Relaxed structures: P21212 Pd7Se4(010) on F-43m TiPtGe(110)

2 cells of Pd7Se4(010) on 3 of TiPtGe(110), with [100] along [1-1-2]; the film is strained by +4.1% and −3.3% in the plane and +0.7% along its normal. The learned potential PET-MAD placed the film on the substrate, for up to three pairs of terminations. DFT then relaxed up to 6 Å on each side of the interface, with the rest of the substrate held and the rest of the film rigid, and the same atoms of each slab alone.

The interface (33 Ge, 42 Pd, 33 Pt, 24 Se and 33 Ti atoms), relaxed in r2SCAN+rVV10:
165
Lattice="4.1981 5.937 0 -8.3962 5.937 0 0 0 50.4" pbc="T T F"
Ge -4.197 2.986 6.744
Ge 0.001 2.986 6.744
Ge -4.197 8.923 6.744
Ti -4.196 5.911 6.837
Ti 0.002 5.911 6.837
Ti -4.196 11.848 6.837
Pt -2.098 4.435 6.91
Pt 2.1 4.435 6.91
Pt -2.098 10.372 6.91
Pt -0.002 1.472 8.901
Ti -2.098 2.956 8.866
Ge -6.296 5.959 8.905
Ge -2.098 5.959 8.905
Ge 2.1 5.959 8.905
Pt -4.2 7.409 8.901
Pt -0.002 7.409 8.901
Ti -6.296 8.893 8.866
Ti -2.098 8.893 8.866
Ti 0.001 0.004 10.985
Ge -4.198 2.973 10.985
Ge 0 2.973 10.985
Pt -6.299 4.459 10.97
Pt -2.101 4.459 10.97
Pt 2.098 4.459 10.97
Ti -4.197 5.941 10.985
Ti 0.001 5.941 10.985
Ge -4.198 8.91 10.985
Pt 0 1.484 13.069
Ti -2.099 2.969 13.069
Ti 2.099 2.969 13.069
Ge -6.297 5.937 13.069
Ge -2.099 5.937 13.069
Ge 2.099 5.937 13.069
Pt -4.198 7.421 13.069
Pt 0 7.421 13.069
Ti -2.099 8.905 13.069
Ti 0 0 15.168
Ge -4.198 2.969 15.168
Ge 0 2.969 15.168
Pt -6.297 4.453 15.168
Pt -2.099 4.453 15.168
Pt 2.099 4.453 15.168
Ti -4.198 5.937 15.168
Ti 0 5.937 15.168
Ge -4.198 8.905 15.168
Pt 0 1.484 17.267
Ti -2.099 2.969 17.267
Ti 2.099 2.969 17.267
Ge -6.297 5.937 17.267
Ge -2.099 5.937 17.267
Ge 2.099 5.937 17.267
Pt -4.198 7.421 17.267
Pt 0 7.421 17.267
Ti -2.099 8.905 17.267
Ti 0 0 19.366
Ge -4.198 2.969 19.366
Ge 0 2.969 19.366
Pt -6.297 4.453 19.366
Pt -2.099 4.453 19.366
Pt 2.099 4.453 19.366
Ti -4.198 5.937 19.366
Ti 0 5.937 19.366
Ge -4.198 8.905 19.366
Pt 0 1.484 21.465
Ti -2.099 2.969 21.465
Ti 2.099 2.969 21.465
Ge -6.297 5.937 21.465
Ge -2.099 5.937 21.465
Ge 2.099 5.937 21.465
Pt -4.198 7.421 21.465
Pt 0 7.421 21.465
Ti -2.099 8.905 21.465
Ge 0.01 2.974 23.549
Pt -2.109 4.444 23.562
Pt -6.294 4.455 23.558
Pt 2.11 4.454 23.574
Ti -8.391 5.937 23.561
Ti -4.198 5.94 23.574
Ti -0.005 5.913 23.556
Ge -4.196 8.906 23.559
Ge -0.012 8.894 23.554
Pt 0.03 1.499 25.634
Ti -2.119 2.899 25.621
Ge -6.29 5.989 25.614
Pt -0.03 7.366 25.633
Ti 2.132 3.015 25.712
Ge -2.12 5.907 25.665
Ge 2.11 5.967 25.661
Pt -4.195 7.432 25.675
Ti -2.114 8.903 25.664
Ge -4.255 3.052 27.581
Ge 0.005 3.13 27.591
Pt -6.29 4.564 27.632
Pt -2.153 4.358 27.668
Pt 2.099 4.657 27.749
Ge -4.193 9.07 27.7
Ti -4.19 6.027 27.827
Ti 0.102 0.22 27.904
Ti -0.137 6.044 27.93
Pd -1.981 1.424 28.738
Pd -1.928 8.097 28.866
Pd 1.315 2.462 29.451
Pd -4.426 7.683 29.747
Se -6.392 5.993 29.887
Pd -2.747 5.641 29.992
Se -2.235 3.29 30.315
Pd 1.264 5.231 30.366
Se -0.609 6.78 30.422
Se -5.187 9.806 30.722
Pd -0.259 0.34 30.999
Pd -0.328 9.104 31.187
Pd -0.273 2.997 31.673
Pd -4.705 5.743 31.806
Pd -0.458 5.625 32.717
Se 2.003 6.361 32.663
Pd -4.667 8.519 32.74
Se -2.297 9.274 32.66
Pd -2.632 2.753 33.208
Pd -6.983 5.652 33.223
Se 1.354 2.161 33.264
Se -2.849 5.193 33.254
Pd 3.147 4.926 34.187
Pd -1.02 7.928 34.188
Pd 0.544 3.994 34.69
Pd -3.654 6.962 34.69
Pd 0.622 1.191 35.546
Pd -3.577 4.16 35.546
Se -1.484 2.675 35.55
Se -5.682 5.643 35.55
Se -0.116 6.163 35.557
Se -4.314 9.132 35.557
Pd 2.166 6.25 36.403
Pd -2.032 9.219 36.403
Pd 2.111 3.483 36.922
Pd -2.087 6.452 36.922
Se -0.051 0.13 37.823
Se -4.249 3.099 37.823
Pd -1.87 3.751 37.883
Pd -6.068 6.72 37.883
Pd 0.253 6.68 38.387
Pd -3.945 9.649 38.387
Se 0.448 4.229 38.462
Se -3.75 7.197 38.462
Pd -1.351 1.459 39.344
Pd -5.549 4.428 39.344
Pd 1.302 2.411 39.85
Pd -2.896 5.379 39.85
Pd 1.221 5.242 40.694
Se -0.89 6.737 40.706
Pd -2.977 8.21 40.694
Se -5.088 9.705 40.706
Se -2.243 3.199 40.758
Se -6.441 6.167 40.758
Pd 3.805 6.115 41.564
Pd -0.393 9.084 41.564
Pd -0.185 2.919 42.069
Pd -4.383 5.888 42.069
Pd -0.512 5.614 42.877
Pd -4.71 8.583 42.877
Se 1.848 6.237 43.042
Se -2.35 9.206 43.042
Pd -2.59 2.701 43.297
Pd -6.788 5.67 43.297
Se 1.462 2.133 43.643
Se -2.736 5.101 43.643

The strained slab of P21212 Pd7Se4(010) alone (42 Pd and 24 Se atoms), relaxed in r2SCAN+rVV10:
66
Lattice="4.1981 5.937 0 -8.3962 5.937 0 0 0 28" pbc="T T F"
Se -0.318 7.136 6.826
Se -1.303 3.766 7.203
Se -6.04 5.342 7.224
Se -5.884 9.343 7.515
Pd 0.772 5.121 7.91
Pd -4.291 7.527 7.897
Pd -2.029 5.936 8.037
Pd -1.794 8.642 8.133
Pd -3.252 2.775 8.219
Pd 2.895 6.735 8.23
Pd -6.995 7.245 8.362
Pd -3.918 10.513 8.396
Pd -4.518 5.101 9.091
Pd -0.407 3.087 9.359
Se 1.785 6.217 10.249
Pd -0.586 5.649 10.401
Pd -4.753 8.547 10.397
Se -2.414 9.205 10.353
Pd -6.849 5.628 10.779
Se 1.262 2.116 10.88
Pd -2.664 2.619 10.86
Se -2.912 5.062 10.877
Pd 3.15 4.912 11.753
Pd -1.042 7.901 11.817
Pd 0.499 3.932 12.296
Pd -3.699 6.9 12.296
Pd 0.577 1.129 13.152
Se -1.528 2.613 13.156
Pd -3.621 4.098 13.152
Se -5.726 5.581 13.156
Se -0.16 6.102 13.162
Se -4.358 9.07 13.162
Pd 2.121 6.188 14.009
Pd -2.077 9.157 14.009
Pd 2.066 3.421 14.528
Pd -2.132 6.39 14.528
Se -0.096 0.068 15.429
Se -4.294 3.037 15.429
Pd -1.914 3.689 15.488
Pd -6.113 6.658 15.488
Pd 0.208 6.619 15.993
Pd -3.99 9.587 15.993
Se 0.404 4.167 16.068
Se -3.795 7.135 16.068
Pd -1.396 1.397 16.949
Pd -5.594 4.366 16.949
Pd 1.257 2.349 17.456
Pd -2.941 5.317 17.456
Pd 1.176 5.18 18.3
Se -0.935 6.675 18.312
Pd -3.022 8.148 18.3
Se -5.133 9.643 18.312
Se -2.287 3.137 18.364
Se -6.485 6.105 18.364
Pd 3.76 6.054 19.17
Pd -0.438 9.022 19.17
Pd -0.229 2.857 19.675
Pd -4.427 5.826 19.675
Pd -0.557 5.553 20.483
Pd -4.755 8.521 20.483
Se 1.804 6.175 20.647
Se -2.394 9.144 20.647
Pd -2.635 2.639 20.903
Pd -6.833 5.608 20.903
Se 1.417 2.071 21.249
Se -2.781 5.039 21.249

The interface (33 Ge, 42 Pd, 33 Pt, 24 Se and 33 Ti atoms), relaxed in r2SCAN+rVV10:
165
Lattice="4.1981 5.937 0 -8.3962 5.937 0 0 0 50.4" pbc="T T F"
Ge -4.197 2.986 6.588
Ge 0.001 2.986 6.588
Ge -4.197 8.923 6.588
Ti -4.196 5.911 6.68
Ti 0.002 5.911 6.68
Ti -4.196 11.848 6.68
Pt -2.098 4.435 6.753
Pt 2.1 4.435 6.753
Pt -2.098 10.372 6.753
Pt -0.002 1.472 8.745
Ti -2.098 2.956 8.709
Ge -6.296 5.959 8.748
Ge -2.098 5.959 8.748
Ge 2.1 5.959 8.748
Pt -4.2 7.409 8.745
Pt -0.002 7.409 8.745
Ti -6.296 8.893 8.709
Ti -2.098 8.893 8.709
Ti 0.001 0.004 10.829
Ge -4.198 2.973 10.829
Ge 0 2.973 10.829
Pt -6.299 4.459 10.814
Pt -2.101 4.459 10.814
Pt 2.098 4.459 10.814
Ti -4.197 5.941 10.829
Ti 0.001 5.941 10.829
Ge -4.198 8.91 10.829
Pt 0 1.484 12.913
Ti -2.099 2.969 12.913
Ti 2.099 2.969 12.913
Ge -6.297 5.937 12.913
Ge -2.099 5.937 12.913
Ge 2.099 5.937 12.913
Pt -4.198 7.421 12.913
Pt 0 7.421 12.913
Ti -2.099 8.905 12.913
Ti 0 0 15.012
Ge -4.198 2.969 15.012
Ge 0 2.969 15.012
Pt -6.297 4.453 15.012
Pt -2.099 4.453 15.012
Pt 2.099 4.453 15.012
Ti -4.198 5.937 15.012
Ti 0 5.937 15.012
Ge -4.198 8.905 15.012
Pt 0 1.484 17.111
Ti -2.099 2.969 17.111
Ti 2.099 2.969 17.111
Ge -6.297 5.937 17.111
Ge -2.099 5.937 17.111
Ge 2.099 5.937 17.111
Pt -4.198 7.421 17.111
Pt 0 7.421 17.111
Ti -2.099 8.905 17.111
Ti 0 0 19.21
Ge -4.198 2.969 19.21
Ge 0 2.969 19.21
Pt -6.297 4.453 19.21
Pt -2.099 4.453 19.21
Pt 2.099 4.453 19.21
Ti -4.198 5.937 19.21
Ti 0 5.937 19.21
Ge -4.198 8.905 19.21
Pt 0 1.484 21.309
Ti -2.099 2.969 21.309
Ti 2.099 2.969 21.309
Ge -6.297 5.937 21.309
Ge -2.099 5.937 21.309
Ge 2.099 5.937 21.309
Pt -4.198 7.421 21.309
Pt 0 7.421 21.309
Ti -2.099 8.905 21.309
Ti -0.004 0.01 23.41
Ge -4.206 2.995 23.376
Ge -0.011 2.976 23.399
Pt -6.306 4.467 23.412
Pt -2.108 4.468 23.406
Pt 2.097 4.454 23.384
Ti -0.014 5.938 23.387
Ti -4.205 5.952 23.431
Ge -4.201 8.905 23.41
Ge 2.09 6.023 25.405
Pt -0.035 7.445 25.43
Pt 0.006 1.498 25.515
Ti -2.116 2.969 25.51
Ti 2.073 2.994 25.5
Ge -6.308 5.959 25.511
Ge -2.128 5.951 25.521
Pt -4.213 7.426 25.545
Ti -2.108 8.923 25.521
Pt 2.047 4.591 27.388
Pt -2.128 4.422 27.504
Ge -4.235 9.104 27.462
Ge -4.163 2.945 27.571
Ge 0.036 3.036 27.604
Pt -6.314 4.505 27.551
Ti -0.021 6.021 27.56
Ti 0.012 0.144 27.702
Ti -4.257 5.971 27.741
Se -5.137 7.715 29.49
Pd -1.103 7.889 29.558
Se -1.015 5.447 29.718
Se 2.684 6.698 29.704
Pd 0.71 1.849 29.752
Pd -5.276 10.189 29.757
Se -5.673 4.309 30.042
Pd -3.326 4.942 30.055
Pd 0.702 4.469 31.093
Pd -3.345 7.522 31.095
Pd 0.912 7.355 31.405
Pd -3.333 10.335 31.611
Se -7.058 6.781 32.344
Pd -0.731 2.269 32.391
Se 2.74 4.266 32.402
Pd -4.896 5.298 32.395
Se -1.335 7.322 32.423
Se -2.805 3.716 32.455
Pd -0.767 5.104 33.275
Pd -4.986 8.05 33.259
Pd 1.831 6.079 33.727
Pd -2.343 9.03 33.784
Pd 0.245 0.835 34.721
Se 0.067 3.296 34.662
Pd -3.953 3.804 34.721
Se -4.131 6.264 34.662
Pd 2.389 3.795 35.226
Pd -1.809 6.763 35.226
Se 0.568 7.396 35.301
Se -3.63 10.365 35.301
Pd -1.619 4.044 36.188
Pd -5.817 7.013 36.188
Pd -1.635 1.252 36.706
Pd -5.833 4.221 36.706
Se 0.631 1.348 37.578
Se -3.567 4.317 37.578
Se 1.994 4.839 37.573
Pd -0.105 6.322 37.564
Se -2.204 7.808 37.573
Pd -4.304 9.291 37.564
Pd -0.05 3.526 38.425
Pd -4.248 6.495 38.425
Pd -2.651 2.544 38.919
Pd -6.849 5.512 38.919
Pd 3.132 4.826 39.804
Pd -1.066 7.794 39.804
Se -0.807 5.332 39.874
Se -5.005 8.3 39.874
Pd 1.03 1.876 40.406
Pd -3.169 4.845 40.406
Se -1.409 1.211 40.453
Se -5.607 4.179 40.453
Pd 0.948 4.611 41.416
Pd -3.25 7.579 41.416
Pd 0.728 7.618 41.775
Pd -3.47 10.587 41.775
Pd -0.781 2.46 42.587
Pd -4.979 5.428 42.587
Se -2.776 4.012 42.755
Se -6.974 6.981 42.755
Se 2.803 4.407 43.002
Se -1.396 7.375 43.002
Pd -0.718 5.109 43.422
Pd -4.916 8.078 43.422
Pd 1.713 6.325 43.829
Pd -2.485 9.293 43.829

The strained slab of P21212 Pd7Se4(010) alone (42 Pd and 24 Se atoms), relaxed in r2SCAN+rVV10:
66
Lattice="4.1981 5.937 0 -8.3962 5.937 0 0 0 28" pbc="T T F"
Se -0.922 5.499 6.824
Se -5.12 8.467 6.824
Pd 3.12 4.942 7.158
Pd -1.078 7.91 7.158
Se -1.33 1.409 7.429
Se -5.528 4.377 7.428
Pd 1.053 1.983 7.582
Pd -3.146 4.951 7.582
Pd 0.743 4.688 8.376
Pd -3.455 7.656 8.376
Pd 0.888 7.414 8.884
Pd -3.31 10.382 8.884
Se 2.763 4.38 9.732
Se -1.436 7.348 9.732
Pd -0.699 2.33 9.771
Se -2.791 3.82 9.753
Pd -4.897 5.298 9.771
Se -6.989 6.788 9.753
Pd -0.772 5.175 10.598
Pd -4.97 8.143 10.598
Pd 1.845 6.125 11.107
Pd -2.353 9.094 11.107
Se 0.063 3.362 12.009
Se -4.135 6.331 12.009
Pd 0.242 0.902 12.069
Pd -3.957 3.87 12.069
Pd 2.385 3.861 12.573
Pd -1.813 6.829 12.573
Se 0.564 7.462 12.648
Se -3.634 10.431 12.648
Pd -1.623 4.111 13.535
Pd -5.821 7.079 13.535
Pd -1.639 1.318 14.054
Pd -5.837 4.287 14.054
Se 0.627 1.415 14.925
Se -3.571 4.383 14.925
Se 1.99 4.905 14.92
Pd -0.109 6.389 14.912
Se -2.208 7.874 14.92
Pd -4.308 9.357 14.912
Pd -0.054 3.593 15.773
Pd -4.252 6.561 15.773
Pd -2.655 2.61 16.266
Pd -6.853 5.579 16.266
Pd 3.128 4.892 17.151
Se -0.811 5.398 17.222
Pd -1.07 7.861 17.151
Se -5.009 8.366 17.222
Se -1.413 1.277 17.801
Pd 1.026 1.942 17.754
Se -5.611 4.246 17.801
Pd -3.173 4.911 17.754
Pd 0.944 4.677 18.763
Pd -3.254 7.645 18.763
Pd 0.724 7.685 19.123
Pd -3.474 10.653 19.123
Pd -0.785 2.526 19.935
Pd -4.983 5.495 19.935
Se -2.78 4.079 20.102
Se -6.978 7.047 20.102
Se 2.799 4.473 20.349
Se -1.4 7.442 20.349
Pd -0.722 5.175 20.769
Pd -4.92 8.144 20.769
Pd 1.709 6.391 21.176
Pd -2.489 9.36 21.176
